Relaxed point defects in GaLiHgS3 (Cc)

Each is one defect in a periodic cell, named by the atoms that it adds and removes. Nearby atoms may have rearranged, and its site needn't be the most stable one. Unless it was free, the lattice is the bulk crystal's, which may come from another functional.

Ga in place of one S atom (Ga13Hg12Li12S35, charge -2, atomic moments summing to 0.6 μB), loosely relaxed in r2SCAN:
72
Lattice="-11.9037 0 -0.0034 -5.9519 -10.3158 -0.0017 -0.0411 0 12.8282" pbc="T T T"
Hg -15.802 -8.014 0.044
Hg -9.891 -4.59 0.139
Hg -3.89 -1.021 0.208
S -7.492 -7.972 2.073
S -11.863 -1.038 2.237
S -12.001 -7.867 2.257
S -13.768 -4.534 2.324
S -6.023 -4.401 2.277
S -7.786 -1.21 2.378
S -15.824 -8.175 2.595
S -10.052 -4.797 2.645
S -4.063 -1.149 2.674
Ga -5.901 -9.197 3.017
Ga -12.079 -5.762 3.142
Li -7.852 -5.801 3.082
Li -13.747 -9.266 3.223
Hg -3.925 -5.645 3.208
Ga -5.955 -2.254 3.184
Li -1.949 -2.266 3.161
Hg -9.747 -2.314 3.476
Hg -9.447 -8.518 3.593
S -6.033 -9.426 5.35
S -12.279 -5.792 5.454
S -7.536 -5.794 5.451
S -1.676 -2.431 5.55
S -5.943 -2.335 5.49
S -13.937 -9.246 5.63
S -4.045 -5.511 5.793
Ga -10.163 -8.76 5.922
S -9.926 -2.376 5.938
Hg -3.328 -0.692 6.235
Hg -15.972 -7.995 6.314
Ga -5.991 -4.435 6.313
Ga -11.814 -1.265 6.265
Ga -12.313 -7.92 6.414
Li -7.455 -7.912 6.514
Li -7.907 -1.192 6.451
Hg -9.782 -6.061 6.627
Li -13.926 -4.491 6.566
S -12.037 -1.035 8.615
S -6.171 -4.45 8.659
S -12.34 -7.85 8.8
S -16.109 -8.171 8.913
S -7.931 -8.116 8.852
S -10.133 -4.89 8.944
S -13.849 -4.523 8.931
S -4.135 -1.392 8.947
S -7.839 -1.166 8.864
Hg -10.235 -9.275 9.525
Ga -6.109 -9.238 9.53
Hg -9.94 -2.394 9.468
Li -7.997 -5.811 9.638
Ga -12.113 -5.748 9.649
Hg -4.071 -5.698 9.597
Ga -6.057 -2.326 9.593
Li -14.08 -9.248 9.703
Li -2.023 -2.239 9.676
S -6.031 -9.317 11.847
S -6.053 -2.389 11.924
S -12.092 -5.811 11.954
S -7.845 -5.651 12.01
S -13.789 -9.189 12.057
S -10.132 -8.937 12.099
S -10.08 -2.177 12.087
S -1.905 -2.205 12.053
S -4.159 -5.558 12.176
Li -7.953 -7.987 12.583
Ga -11.978 -1.135 12.75
Ga -12.061 -7.958 12.807
Li -13.97 -4.482 12.783
Ga -6.078 -4.511 12.785
Li -7.985 -1.159 12.819

Ga in place of one Li atom (Ga13Hg12Li11S36, charge +2), loosely relaxed in r2SCAN:
72
Lattice="-11.9037 0 -0.0034 -5.9519 -10.3158 -0.0017 -0.0411 0 12.8282" pbc="T T T"
Li -7.892 -8.004 0.014
Li -7.923 -1.141 0.071
S -12.066 -7.985 2.331
S -6.117 -4.333 2.281
S -11.985 -1 2.251
S -7.647 -8.014 2.401
S -13.721 -4.596 2.357
S -10.041 -4.866 2.519
S -4.054 -1.302 2.518
S -7.871 -1.047 2.531
S -15.838 -8.173 2.563
Ga -13.875 -9.184 3.244
Ga -5.923 -9.228 3.174
Ga -12.019 -5.77 3.187
Li -7.888 -5.757 3.23
Hg -3.967 -5.465 3.237
Li -1.952 -2.325 3.192
Ga -5.989 -2.218 3.207
Hg -9.623 -9.248 3.288
Hg -10.172 -2.468 3.302
S -6.035 -9.323 5.478
S -13.785 -9.108 5.53
S -12.006 -5.828 5.491
S -6.016 -2.373 5.502
S -7.763 -5.726 5.601
S -1.805 -2.293 5.584
S -10.029 -9.026 5.78
S -4.092 -5.532 5.764
S -10.013 -2.153 5.789
Ga -11.932 -7.953 6.313
Li -7.925 -7.978 6.421
Li -13.878 -4.528 6.443
Ga -6.045 -4.52 6.361
Ga -11.961 -1.148 6.376
Li -7.911 -1.127 6.384
Hg -16.012 -7.957 6.5
Hg -9.803 -4.641 6.527
Hg -3.838 -1.208 6.529
S -12.048 -7.915 8.631
S -6.095 -4.435 8.686
S -12.017 -1.02 8.687
S -7.802 -8.032 8.805
S -13.779 -4.6 8.816
S -7.83 -1.156 8.766
S -15.98 -8.192 9
S -10.062 -4.786 9.039
S -4.09 -1.307 9.043
Ga -6.05 -9.2 9.549
Ga -12.038 -5.787 9.545
Ga -6.073 -2.295 9.545
Li -13.868 -9.247 9.621
Hg -9.903 -9.111 9.628
Hg -3.992 -5.659 9.628
Hg -9.902 -2.268 9.636
Li -1.96 -2.343 9.637
Li -7.921 -5.786 9.651
S -6.066 -9.298 11.886
S -12.076 -5.915 11.892
S -6.106 -2.392 11.885
S -13.78 -9.254 12.032
S -7.795 -5.757 12.045
S -1.824 -2.307 12.023
S -10.069 -8.994 12.219
S -4.131 -5.526 12.215
S -10.04 -2.158 12.209
Hg -15.83 -7.997 12.631
Ga -12.046 -8.053 12.728
Hg -9.922 -4.66 12.747
Hg -3.924 -1.182 12.737
Ga -11.976 -1.125 12.734
Li -13.894 -4.555 12.801
Ga -6.089 -4.517 12.76

Ga in place of one Li atom (Ga13Hg12Li11S36, charge +1, atomic moments summing to 0.7 μB), relaxed in r2SCAN:
72
Lattice="-11.9037 0 -0.0034 -5.9519 -10.3158 -0.0017 -0.0411 0 12.8282" pbc="T T T"
Li -7.891 -7.99 0.012
Li -13.85 -4.549 -0.004
Li -7.93 -1.131 0.06
S -12.03 -7.956 2.312
S -6.12 -4.365 2.262
S -12.005 -1.005 2.254
S -7.655 -7.993 2.391
S -13.706 -4.594 2.375
S -10.012 -4.884 2.522
S -4.057 -1.315 2.533
S -7.856 -1.09 2.506
S -15.859 -8.187 2.566
Ga -13.855 -9.202 3.231
Ga -5.955 -9.225 3.158
Ga -11.989 -5.767 3.173
Li -7.879 -5.762 3.244
Hg -3.969 -5.524 3.212
Ga -5.992 -2.258 3.19
Li -1.954 -2.329 3.202
Hg -9.679 -9.196 3.251
Hg -10.085 -2.453 3.267
S -6.046 -9.318 5.473
S -12.01 -5.843 5.486
S -6.031 -2.381 5.497
S -13.778 -9.119 5.554
S -7.771 -5.729 5.615
S -1.811 -2.294 5.593
S -10.039 -9.026 5.785
S -4.091 -5.534 5.769
S -10.028 -2.141 5.803
Ga -11.938 -7.961 6.336
Li -7.928 -7.985 6.417
Li -13.875 -4.534 6.431
Ga -6.043 -4.526 6.36
Ga -11.971 -1.137 6.38
Li -7.921 -1.124 6.393
Hg -15.983 -7.968 6.496
Hg -9.827 -4.626 6.503
Hg -3.858 -1.202 6.513
S -12.05 -7.907 8.654
S -6.094 -4.429 8.683
S -12.028 -1.011 8.697
S -7.798 -8.025 8.799
S -13.78 -4.59 8.805
S -7.823 -1.151 8.777
S -15.982 -8.19 9.015
S -10.06 -4.778 9.029
S -4.093 -1.312 9.038
Ga -12.037 -5.771 9.541
Li -13.873 -9.239 9.63
Ga -6.053 -9.193 9.559
Hg -9.903 -9.112 9.629
Li -7.923 -5.779 9.629
Hg -3.987 -5.663 9.636
Hg -9.909 -2.263 9.636
Ga -6.071 -2.296 9.556
Li -1.968 -2.34 9.635
S -6.071 -9.298 11.892
S -12.073 -5.896 11.881
S -6.106 -2.395 11.894
S -13.763 -9.234 12.033
S -7.795 -5.752 12.013
S -1.83 -2.31 12.017
S -10.061 -8.993 12.212
S -4.119 -5.528 12.217
S -10.049 -2.155 12.208
Hg -15.834 -8.01 12.687
Ga -12.027 -8.029 12.735
Ga -11.989 -1.126 12.747
Hg -9.915 -4.664 12.774
Ga -6.085 -4.53 12.752
Hg -3.926 -1.184 12.769

Ga in place of one Hg atom (Ga13Hg11Li12S36, charge +1), loosely relaxed in r2SCAN:
72
Lattice="-11.9037 0 -0.0034 -5.9519 -10.3158 -0.0017 -0.0411 0 12.8282" pbc="T T T"
Li -13.827 -4.603 0.003
Li -7.906 -1.123 0.014
Li -7.91 -7.997 0.075
S -11.809 -7.98 2.347
S -5.984 -4.348 2.288
S -12.031 -1.037 2.271
S -13.719 -4.716 2.387
S -7.834 -1.121 2.406
S -16.136 -8.173 2.549
S -8.054 -8.195 2.526
S -9.99 -4.754 2.568
S -4.11 -1.067 2.613
Ga -6.122 -9.258 3.195
Li -13.94 -9.159 3.164
Ga -9.985 -9.169 3.244
Ga -11.912 -5.761 3.186
Li -7.871 -5.773 3.17
Li -1.985 -2.377 3.151
Hg -9.908 -2.275 3.249
Ga -6.061 -2.221 3.178
Hg -3.947 -5.717 3.277
S -6.062 -9.303 5.505
S -10.068 -9.044 5.541
S -11.972 -5.836 5.491
S -6.065 -2.393 5.493
S -13.75 -9.155 5.556
S -7.76 -5.733 5.574
S -1.804 -2.306 5.553
S -4.073 -5.552 5.814
S -10.03 -2.122 5.802
Ga -11.999 -7.981 6.283
Li -7.947 -7.992 6.373
Li -13.858 -4.538 6.438
Ga -6.031 -4.55 6.353
Hg -3.882 -1.272 6.432
Ga -11.984 -1.127 6.365
Li -7.932 -1.075 6.446
Hg -15.805 -8.046 6.463
Hg -9.797 -4.599 6.47
S -11.991 -7.908 8.617
S -6.081 -4.434 8.685
S -12.046 -1.02 8.691
S -7.795 -8.016 8.771
S -13.746 -4.612 8.826
S -7.818 -1.134 8.833
S -15.986 -8.211 9.011
S -10.014 -4.771 9.016
S -4.079 -1.316 8.968
Ga -11.979 -5.778 9.542
Ga -6.058 -9.197 9.553
Hg -9.88 -9.135 9.569
Hg -3.97 -5.704 9.616
Hg -9.921 -2.265 9.62
Ga -6.054 -2.299 9.55
Li -13.848 -9.199 9.671
Li -7.898 -5.784 9.691
Li -1.973 -2.357 9.668
S -6.099 -9.294 11.894
S -11.991 -5.885 11.892
S -6.055 -2.388 11.891
S -13.74 -9.163 12.092
S -10.02 -8.992 12.149
S -7.762 -5.744 12.102
S -1.85 -2.33 12.075
S -4.095 -5.548 12.188
S -10.062 -2.119 12.19
Hg -15.86 -8.026 12.815
Ga -11.951 -8.014 12.76
Hg -9.869 -4.593 12.82
Ga -6.018 -4.515 12.783
Ga -12.005 -1.113 12.763
Hg -3.909 -1.135 12.771

Ga in place of one Hg atom (Ga13Hg11Li12S36, charge -1), relaxed in r2SCAN:
72
Lattice="-11.9037 0 -0.0034 -5.9519 -10.3158 -0.0017 -0.0411 0 12.8282" pbc="T T T"
Hg -15.72 -8.132 0.027
Hg -9.839 -4.671 -0.002
Li -13.852 -4.51 0.008
Li -7.841 -7.955 0.052
Hg -3.858 -1.322 0.195
S -12.484 -7.709 2.157
S -6.077 -4.526 2.26
S -11.999 -0.975 2.253
S -7.582 -7.934 2.399
S -13.764 -4.391 2.415
S -7.792 -1.236 2.382
S -15.817 -8.252 2.592
S -10.047 -4.833 2.552
Ga -9.966 -8.963 2.672
S -4.108 -1.361 2.668
Ga -5.925 -9.137 3.134
Ga -12.083 -5.698 3.104
Hg -3.878 -5.731 3.087
Hg -9.936 -2.317 3.133
Ga -6.029 -2.4 3.154
Li -13.796 -9.351 3.323
Li -7.902 -5.79 3.281
Li -1.968 -2.209 3.322
S -12.065 -5.829 5.446
S -6.02 -9.284 5.475
S -10.075 -8.939 5.482
S -6.057 -2.436 5.484
S -13.735 -9.202 5.691
S -7.794 -5.749 5.664
S -4.101 -5.559 5.709
S -1.869 -2.248 5.695
S -10.053 -2.123 5.725
Ga -11.941 -7.988 6.293
Ga -6.027 -4.555 6.349
Ga -11.976 -1.097 6.344
Li -7.986 -8.053 6.364
Hg -15.812 -7.996 6.401
Hg -9.909 -4.597 6.372
Li -13.926 -4.532 6.41
Li -7.929 -1.166 6.429
Hg -3.928 -0.931 6.4
S -11.951 -7.881 8.632
S -6.039 -4.467 8.685
S -11.984 -1.014 8.682
S -7.85 -8.112 8.789
S -13.77 -4.603 8.795
S -7.813 -1.205 8.815
S -10.046 -4.762 8.95
S -15.989 -8.196 8.974
S -4.106 -1.282 8.96
Li -13.83 -9.21 9.494
Ga -6.043 -9.191 9.542
Ga -11.999 -5.766 9.515
Li -7.923 -5.814 9.528
Li -1.985 -2.313 9.549
Ga -6.024 -2.33 9.552
Hg -3.94 -5.726 9.667
Hg -9.913 -2.297 9.654
Hg -9.899 -9.152 9.896
S -12.044 -5.845 11.846
S -6.05 -9.285 11.875
S -13.725 -9.217 11.893
S -7.803 -5.744 11.936
S -6.04 -2.451 11.887
S -1.846 -2.257 11.961
S -4.099 -5.605 12.224
S -10.061 -2.147 12.211
S -10.073 -9.004 12.416
Ga -12.084 -7.963 12.765
Ga -6.063 -4.595 12.756
Ga -12.002 -1.102 12.754
Li -7.916 -1.127 12.811

Hg in place of one Li atom (Ga24Hg25Li23S72, charge +1), relaxed in r2SCAN:
144
Lattice="11.8832 -6.8772 6.4176 0.0205 -13.7545 -6.4141 11.9243 6.8772 -6.4107" pbc="T T T"
S 11.837 -7.881 -10.555
Ga 11.851 -5.755 -9.673
Hg 13.808 -9.252 -9.555
Li 9.98 -9.206 -9.604
S 5.882 -9.298 -7.352
S 11.831 -12.738 -7.342
S 17.792 -9.294 -7.339
S 11.833 -5.867 -7.35
S 11.819 1.024 -7.343
S 4.155 -12.617 -7.188
S 16.065 -12.601 -7.214
S 10.117 -9.159 -7.215
S 10.108 -2.293 -7.211
S 7.869 -12.441 -7.05
S 19.769 -12.432 -7.035
S 13.823 -9.001 -7.027
S 16.007 -5.715 -7.031
S 7.865 -5.563 -7.042
S 13.816 -2.09 -7.045
Hg 2.042 -11.449 -6.556
Ga 5.922 -11.431 -6.51
Ga 17.817 -11.438 -6.461
Ga 11.864 -8 -6.451
Ga 5.912 -4.557 -6.47
Ga 11.841 -1.103 -6.465
Ga 11.864 5.755 -6.485
Hg 13.966 -11.521 -6.387
Li 9.98 -11.416 -6.403
Li 21.88 -11.417 -6.389
Hg 19.935 -8.075 -6.36
Li 4.039 -7.974 -6.408
Hg 8.018 -8.049 -6.407
Li 15.937 -8.039 -6.354
Li 9.972 -4.545 -6.393
Ga 17.847 -4.524 -6.44
Hg 8.01 -1.177 -6.401
Li 15.934 -1.093 -6.374
Li 9.972 2.342 -6.385
Hg 13.961 2.257 -6.432
Hg 13.818 -4.522 -6.32
S 5.942 -11.322 -4.153
S 4.086 -15.07 -4.051
S 11.809 -14.765 -4.134
S 17.77 -11.329 -4.134
S 11.826 -7.897 -4.129
S 5.869 -4.457 -4.138
S 17.777 -4.456 -4.125
S 11.809 -1.032 -4.134
S 16.055 -14.896 -4.003
S 10.12 -11.452 -4.014
S 21.99 -11.464 -3.999
S 4.166 -8.021 -4.02
S 16.047 -8.027 -3.984
S 10.099 -4.595 -4.006
S 16.043 -1.154 -3.994
S 10.1 2.291 -3.997
S 7.84 -15.067 -3.854
S 1.828 -11.532 -3.909
S 13.8 2.075 -3.859
S 19.755 -15.064 -3.833
S 13.812 -11.625 -3.832
S 7.855 -8.191 -3.838
S 19.751 -8.186 -3.815
S 13.797 -4.746 -3.793
S 7.852 -1.314 -3.836
S 19.746 -1.318 -3.829
Ga 17.804 -16.072 -3.268
Ga 11.866 -12.632 -3.26
Ga 5.91 -9.18 -3.251
Ga 5.9 -2.321 -3.27
Ga 11.834 1.098 -3.257
Ga 5.934 -16.113 -3.242
Li 9.96 -16.087 -3.195
Hg 13.949 -16.001 -3.234
Hg 8.093 -12.613 -3.166
Li 15.923 -12.646 -3.185
Hg 19.886 -12.578 -3.189
Li 9.968 -9.205 -3.185
Ga 17.799 -9.198 -3.247
Li 21.862 -9.211 -3.178
Hg 13.949 -9.141 -3.175
Hg 2.033 -9.005 -3.188
Li 4.016 -5.763 -3.194
Ga 11.838 -5.764 -3.24
Li 15.921 -5.773 -3.174
Hg 7.993 -5.694 -3.202
Hg 19.913 -5.698 -3.169
Li 9.956 -2.344 -3.186
Ga 17.797 -2.317 -3.245
Hg 13.944 -2.233 -3.162
Li 15.926 1.097 -3.184
Hg 7.994 1.177 -3.215
Hg 3.959 -12.738 -3.133
S 11.809 -12.728 -0.93
S 5.85 -9.292 -0.927
S 17.765 -9.301 -0.921
S 11.807 -5.861 -0.916
S 5.866 -2.432 -0.936
S 17.761 -2.42 -0.919
S 10.09 -16.042 -0.805
S 16.043 -12.602 -0.799
S 10.084 -9.172 -0.8
S 4.139 -5.732 -0.804
S 16.039 -5.73 -0.789
S 10.094 -2.295 -0.798
S 21.987 -2.284 -0.792
S 13.802 -15.841 -0.643
S 7.833 -12.453 -0.621
S 13.793 -8.999 -0.615
S 7.843 -5.563 -0.637
S 19.747 -5.559 -0.61
S 1.885 -2.128 -0.641
S 13.796 -2.12 -0.606
Ga 11.837 -14.86 -0.066
Ga 11.837 -8 -0.051
Ga 5.894 -4.562 -0.061
Ga 11.841 -1.117 -0.051
Hg 13.953 -11.49 0.014
Li 9.951 -11.421 0.021
Hg 8.013 -8.04 0.025
Li 15.91 -7.984 0.029
Hg 13.947 -4.617 0.015
Ga 17.79 -4.556 -0.048
Li 9.952 -4.547 0.021
Hg 7.997 -1.182 -0.023
Hg 19.889 -1.171 0.018
Li 4.002 -1.127 -0.044
Li 15.912 -1.1 0.025
S 11.773 -14.756 2.271
S 11.791 -7.896 2.282
S 5.852 -4.47 2.277
S 17.747 -4.457 2.286
S 10.066 -11.455 2.407
S 16.027 -8.026 2.419
S 10.068 -4.585 2.407
S 13.777 -11.635 2.579
S 13.782 -4.747 2.586
Ga 11.824 -5.754 3.135
Ga 11.817 -12.617 3.152
Li 9.937 -9.206 3.23
Hg 13.926 -9.141 3.199
Li 15.896 -5.774 3.237
Hg 7.989 -5.713 3.227
S 11.778 -5.864 5.474

Li in place of one Hg atom (Ga24Hg23Li25S72, charge -1), relaxed in r2SCAN:
144
Lattice="11.8832 -6.8772 6.4176 0.0205 -13.7545 -6.4141 11.9243 6.8772 -6.4107" pbc="T T T"
S 11.837 -7.9 -10.542
S 13.833 -4.762 -10.235
Ga 11.877 -5.761 -9.667
Li 9.984 -9.22 -9.591
Hg 13.986 -9.138 -9.601
S 11.828 -12.732 -7.332
S 5.879 -9.298 -7.338
S 17.798 -9.3 -7.332
S 11.831 -5.863 -7.335
S 11.834 1.016 -7.344
S 4.175 -12.602 -7.206
S 16.063 -12.606 -7.201
S 10.111 -9.177 -7.202
S 16.069 -5.731 -7.208
S 10.107 -2.287 -7.22
S 7.866 -12.431 -7.036
S 19.771 -12.445 -7.039
S 13.812 -9.003 -7.031
S 7.872 -5.564 -7.035
S 13.812 -2.125 -7.036
Ga 17.821 -11.423 -6.471
Ga 11.859 -8 -6.458
Hg 19.93 -7.889 -6.496
Ga 5.921 -4.552 -6.47
Ga 17.85 -4.565 -6.49
Ga 11.861 -1.119 -6.47
Ga 11.864 5.764 -6.463
Hg 2.087 -11.495 -6.393
Hg 13.963 -11.498 -6.378
Ga 5.921 -11.426 -6.415
Li 21.879 -11.417 -6.379
Hg 8.012 -8.068 -6.382
Li 4.027 -7.981 -6.387
Li 15.939 -7.989 -6.393
Hg 13.985 -4.624 -6.4
Li 9.981 -4.539 -6.383
Hg 8.012 -1.169 -6.4
Li 15.926 -1.103 -6.388
Li 9.979 2.332 -6.393
Hg 13.97 2.262 -6.393
Li 9.978 -11.42 -6.302
S 11.824 -14.768 -4.134
S 5.937 -11.35 -4.117
S 17.772 -11.329 -4.133
S 11.809 -7.902 -4.124
S 17.774 -4.457 -4.141
S 5.872 -4.447 -4.137
S 11.811 -1.018 -4.135
S 4.151 -14.918 -4.004
S 16.052 -14.906 -3.994
S 22.007 -11.467 -3.988
S 4.151 -8.021 -3.998
S 16.043 -8.029 -3.997
S 10.091 -4.583 -3.99
S 16.047 -1.152 -3.995
S 10.091 2.282 -4.006
S 9.987 -11.552 -3.945
S 19.753 -8.191 -3.884
S 19.756 -15.068 -3.829
S 13.796 -11.641 -3.82
S 7.851 -8.19 -3.826
S 13.797 -4.752 -3.828
S 7.85 -1.308 -3.842
S 19.753 -1.311 -3.843
S 13.794 2.119 -3.827
S 7.829 -14.975 -3.743
Ga 5.933 -16.064 -3.257
Ga 11.786 -12.597 -3.282
Ga 5.898 -9.233 -3.279
Ga 17.815 -9.185 -3.272
Ga 11.843 -5.762 -3.257
Ga 17.808 -2.326 -3.268
Li 9.922 -16.054 -3.178
Ga 17.803 -16.075 -3.246
Hg 13.93 -15.994 -3.193
Li 4.066 -12.642 -3.204
Li 7.935 -12.572 -3.22
Li 15.916 -12.646 -3.181
Hg 19.9 -12.571 -3.188
Li 9.961 -9.299 -3.212
Hg 13.945 -9.158 -3.197
Li 21.86 -9.198 -3.199
Hg 2.058 -9.14 -3.203
Li 4.02 -5.769 -3.187
Li 15.92 -5.769 -3.189
Hg 7.991 -5.714 -3.188
Hg 19.896 -5.718 -3.214
Ga 5.908 -2.318 -3.24
Li 9.956 -2.327 -3.17
Hg 13.943 -2.261 -3.189
Ga 11.84 1.118 -3.247
Li 15.917 1.108 -3.18
Hg 7.993 1.177 -3.153
S 11.816 -19.611 -0.922
S 11.822 -12.742 -0.924
S 5.84 -9.295 -0.937
S 17.771 -9.297 -0.934
S 11.809 -5.854 -0.924
S 5.891 -2.41 -0.918
S 17.764 -2.423 -0.931
S 10.076 -16.041 -0.771
S 16.047 -12.599 -0.788
S 7.834 -12.376 -0.775
S 10.098 -9.166 -0.799
S 4.141 -5.723 -0.795
S 16.041 -5.725 -0.793
S 10.064 -2.266 -0.785
S 21.996 -2.289 -0.795
S 13.799 -15.883 -0.619
S 13.798 -8.995 -0.618
S 7.848 -5.564 -0.616
S 19.749 -5.555 -0.637
S 1.893 -2.118 -0.625
S 13.792 -2.121 -0.621
Ga 11.84 -14.873 -0.06
Ga 11.842 -7.992 -0.051
Ga 17.798 -4.555 -0.053
Ga 5.898 -4.543 -0.056
Hg 13.927 -11.502 0.004
Li 9.925 -11.446 -0.013
Hg 7.979 -8.076 -0.015
Li 15.917 -7.982 0.029
Hg 13.943 -4.61 0.022
Li 9.955 -4.526 0.032
Hg 19.896 -1.179 0.019
Li 4.021 -1.106 0.022
Ga 11.831 -1.119 -0.044
Li 15.909 -1.107 0.03
Hg 8.018 -1.139 0.181
S 11.809 -14.77 2.283
S 11.799 -7.891 2.287
S 5.843 -4.456 2.274
S 17.755 -4.453 2.278
S 10.075 -11.474 2.398
S 16.038 -8.024 2.422
S 10.078 -4.574 2.427
S 13.786 -11.626 2.581
S 13.786 -4.748 2.589
Ga 11.831 -12.634 3.147
Li 9.941 -9.218 3.22
Hg 13.933 -9.135 3.22
Li 15.904 -5.767 3.24
Hg 7.97 -5.693 3.209
Ga 11.83 -5.749 3.159

One Li vacancy (Ga24Hg24Li23S72, charge -1), relaxed in r2SCAN:
143
Lattice="11.8832 -6.8772 6.4176 0.0205 -13.7545 -6.4141 11.9243 6.8772 -6.4107" pbc="T T T"
S 11.837 -7.9 -10.545
S 13.884 -4.847 -10.18
Hg 14.068 -9.069 -9.656
Ga 11.883 -5.749 -9.677
Li 9.989 -9.215 -9.6
S 11.834 -12.742 -7.341
S 5.88 -9.299 -7.343
S 17.785 -9.309 -7.347
S 11.833 -5.857 -7.338
S 16.096 -5.725 -7.336
S 11.84 1.009 -7.345
S 4.17 -12.593 -7.245
S 16.058 -12.611 -7.205
S 10.109 -9.176 -7.209
S 10.112 -2.29 -7.21
S 13.812 -8.994 -7.057
S 7.866 -12.439 -7.034
S 19.771 -12.445 -7.04
S 7.865 -5.562 -7.039
S 13.819 -2.144 -7.034
Ga 17.816 -11.433 -6.474
Ga 11.864 -7.989 -6.483
Ga 5.911 -4.559 -6.473
Ga 17.792 -4.591 -6.486
Ga 11.883 -1.132 -6.473
Ga 11.865 5.765 -6.456
Hg 13.967 -11.465 -6.411
Ga 5.909 -11.433 -6.435
Li 9.979 -11.428 -6.375
Li 21.89 -11.43 -6.39
Hg 8.013 -8.065 -6.399
Li 4.019 -7.994 -6.374
Hg 19.909 -8.035 -6.436
Li 15.933 -7.934 -6.436
Hg 14.067 -4.675 -6.442
Li 9.986 -4.548 -6.389
Hg 8.017 -1.179 -6.404
Li 15.934 -1.122 -6.404
Li 9.986 2.325 -6.394
Hg 13.971 2.262 -6.381
Hg 2.111 -11.544 -6.276
S 11.826 -14.777 -4.135
S 5.779 -11.353 -4.132
S 17.764 -11.336 -4.137
S 11.812 -7.896 -4.138
S 5.864 -4.457 -4.139
S 17.77 -4.456 -4.133
S 11.818 -1.013 -4.136
S 16.042 -14.913 -3.999
S 4.19 -14.794 -3.96
S 10.068 -11.488 -3.985
S 21.997 -11.466 -3.998
S 4.124 -8.04 -3.984
S 16.048 -8.029 -4.02
S 10.089 -4.59 -3.995
S 16.055 -1.153 -4.004
S 10.092 2.28 -4.003
S 13.8 -4.758 -3.851
S 7.858 -15.066 -3.817
S 19.753 -15.07 -3.833
S 13.791 -11.635 -3.837
S 7.842 -8.199 -3.838
S 19.754 -8.197 -3.849
S 7.846 -1.315 -3.838
S 19.762 -1.315 -3.839
S 13.799 2.149 -3.82
Ga 5.875 -16.052 -3.287
Ga 17.8 -16.074 -3.251
Ga 11.833 -12.637 -3.258
Ga 5.883 -9.231 -3.281
Ga 17.802 -9.196 -3.271
Ga 11.853 -5.759 -3.271
Ga 5.897 -2.322 -3.254
Ga 17.81 -2.324 -3.265
Ga 11.857 1.125 -3.26
Li 9.967 -16.088 -3.181
Hg 13.946 -16.024 -3.158
Li 15.908 -12.653 -3.186
Hg 19.903 -12.573 -3.194
Hg 7.877 -12.534 -3.229
Hg 2.063 -9.265 -3.205
Li 9.959 -9.223 -3.19
Li 21.873 -9.209 -3.188
Hg 13.947 -9.137 -3.213
Li 4.011 -5.784 -3.187
Li 15.914 -5.773 -3.195
Hg 7.992 -5.718 -3.196
Hg 19.892 -5.702 -3.211
Li 9.965 -2.331 -3.186
Hg 13.95 -2.276 -3.216
Li 15.91 1.107 -3.187
Hg 7.995 1.177 -3.175
S 11.83 -19.615 -0.921
S 11.817 -12.751 -0.925
S 5.868 -9.316 -0.938
S 17.762 -9.301 -0.934
S 11.814 -5.866 -0.934
S 5.856 -2.417 -0.925
S 17.769 -2.424 -0.929
S 10.093 -16.05 -0.79
S 16.041 -12.612 -0.792
S 10.094 -9.167 -0.795
S 4.138 -5.73 -0.795
S 16.046 -5.73 -0.799
S 10.086 -2.288 -0.794
S 22.001 -2.297 -0.794
S 13.795 -15.912 -0.606
S 7.855 -12.429 -0.638
S 13.801 -9.002 -0.635
S 7.848 -5.563 -0.623
S 19.752 -5.564 -0.633
S 1.903 -2.119 -0.612
S 13.797 -2.125 -0.637
Ga 11.849 -7.998 -0.056
Ga 5.893 -4.557 -0.057
Ga 17.802 -4.558 -0.057
Ga 11.844 -1.122 -0.055
Ga 11.853 -14.888 -0.043
Hg 13.94 -11.496 0.012
Li 9.963 -11.427 0.022
Hg 7.972 -8.072 -0.006
Li 15.912 -7.985 0.021
Hg 13.945 -4.616 0.01
Li 9.963 -4.545 0.026
Hg 7.992 -1.173 0.048
Hg 19.909 -1.181 0.015
Li 15.91 -1.111 0.025
Li 4.015 -1.074 0.075
S 11.821 -14.786 2.286
S 11.805 -7.896 2.277
S 5.844 -4.458 2.271
S 17.753 -4.453 2.274
S 10.084 -11.476 2.416
S 16.028 -8.032 2.41
S 10.081 -4.594 2.418
S 13.786 -11.624 2.58
S 13.779 -4.756 2.572
Ga 11.841 -12.653 3.151
Li 9.951 -9.216 3.225
Hg 13.929 -9.134 3.243
Ga 11.834 -5.764 3.169
Li 15.897 -5.77 3.213
Hg 7.967 -5.696 3.212
